Relaxed structures from a DFT study of gaseous CrOCl; name: chlorooxochromium

They can include metastable forms and fragments. An ion may have rearranged or come apart. Learned potentials proposed many of the starting structures.

The neutral form of CrOCl (1 Cl, 1 Cr and 1 O atoms, quartet), relaxed in ωB97X-D3(BJ):
3
pbc="F F F"
Cr -0.374 0.121 -0.275
O -0.892 -1.362 -0.323
Cl 1.266 1.242 0.598

The cation of CrOCl (1 Cl, 1 Cr and 1 O atoms, charge +1, triplet), relaxed in ωB97X-D3(BJ):
3
pbc="F F F"
Cr -0.459 0.167 -0.289
O -0.731 -1.305 -0.216
Cl 1.19 1.138 0.505

The anion of CrOCl (1 Cl, 1 Cr and 1 O atoms, charge -1, quintet), relaxed in ωB97X-D3(BJ):
3
pbc="F F F"
Cr -0.373 0.174 -0.269
O -1.103 -1.295 -0.477
Cl 1.476 1.121 0.746
